Relaxed point defects in WLi4O5 (P-1)

Each is one defect in a periodic cell, named by the atoms that it adds and removes. Nearby atoms may have rearranged, and its site needn't be the most stable one. Unless it was free, the lattice is the bulk crystal's, which may come from another functional.

One O vacancy (Li40O49W10), relaxed in r2SCAN+U:
99
Lattice="6.7199 5.8907 4.8043 3.0749 -2.8625 9.5242 13.7065 -13.0201 19.0688" pbc="T T T"
Li 1.992 -0.408 3.721
O 3.72 0.693 3.724
W 4.536 0.01 5.298
O 2.955 -1.324 5.398
Li 5.376 2.602 6.251
O 5.242 -0.899 6.81
Li 3.543 -2.148 7.146
Li 7.863 2.805 7.526
Li 5.236 -4.412 7.57
O 6.137 1.79 7.97
Li 6.041 -1.744 8.36
O 7.78 -0.754 8.504
O 4.167 -2.988 8.898
O 8.787 2.046 9.325
O 6.154 -5.054 9.377
Li 6.883 0.723 9.58
O 5.082 -0.501 9.766
W 8.622 -1.495 10.035
O 8.479 -4.923 10.637
Li 5.013 -4.007 10.638
Li 6.849 -6.069 10.968
Li 9.516 1.127 10.99
O 7.632 -0.346 11.12
O 9.279 -2.371 11.585
Li 5.912 -1.14 11.733
Li 7.724 -3.626 12.001
Li 9.31 -5.872 12.266
O 5.964 -4.814 12.281
O 8.591 2.491 12.282
O 7.591 -6.936 12.707
O 10.193 0.363 12.731
Li 8.419 -1.029 12.823
Li 10.167 -3.24 13.26
O 11.901 -2.109 13.27
O 8.282 -4.417 13.692
W 6.675 -5.745 13.783
W 9.286 1.579 13.793
O 10.228 -6.651 14.086
Li 10.904 -0.694 14.334
O 9.158 -1.908 14.541
W 12.732 -2.805 14.838
O 11.117 -4.147 14.94
O 7.48 -6.441 15.36
Li 9.209 -5.332 15.358
O 10.083 0.865 15.376
Li 10.957 -7.556 15.789
O 11.795 -1.627 15.92
O 13.434 -3.727 16.338
Li 10.082 -2.683 16.36
Li 11.766 -4.977 16.689
Li 13.395 -7.219 17.086
O 10.042 -6.173 17.08
O 11.771 -8.287 17.474
Li 12.551 -2.458 17.654
O 13.357 -10.878 18.02
Li 14.239 -4.688 18.057
O 16.015 -3.565 18.057
O 12.513 -5.831 18.366
W 10.827 -7.058 18.56
O 14.341 -8.092 18.867
Li 12.477 -9.324 19.061
Li 15.077 -2.086 19.121
O 13.291 -3.408 19.283
W 14.162 -11.59 19.59
W 16.816 -4.259 19.637
O 15.235 -5.593 19.739
Li 13.337 -6.744 20.138
Li 15.016 -8.976 20.548
O 13.269 -10.374 20.664
O 15.916 -3.042 20.707
O 14.888 -12.506 21.099
Li 14.157 -4.099 21.108
O 17.527 -5.16 21.152
Li 15.832 -6.404 21.48
Li 17.459 -8.709 21.816
O 14.142 -7.652 21.813
O 15.741 -9.773 22.267
Li 13.987 -11.164 22.398
Li 16.645 -3.797 22.418
Li 18.338 -6.073 22.796
O 16.445 -7.218 23.223
W 14.832 -8.552 23.341
O 18.371 -9.517 23.608
Li 16.542 -10.769 23.888
O 14.714 -12.059 24.085
O 17.331 -4.693 24.1
O 19.284 -7.019 24.49
O 15.667 -9.245 24.896
Li 17.401 -8.146 24.918
O 17.362 -11.789 25.435
Li 15.612 -12.778 25.924
Li 18.248 -5.513 25.946
Li 19.894 -7.854 26.262
O 18.261 -9.089 26.599
Li 18.066 -12.578 27.162
O 20.552 -8.682 28.02
W 18.957 -10.007 28.11
O 19.76 -10.714 29.688
Li 21.486 -9.606 29.693
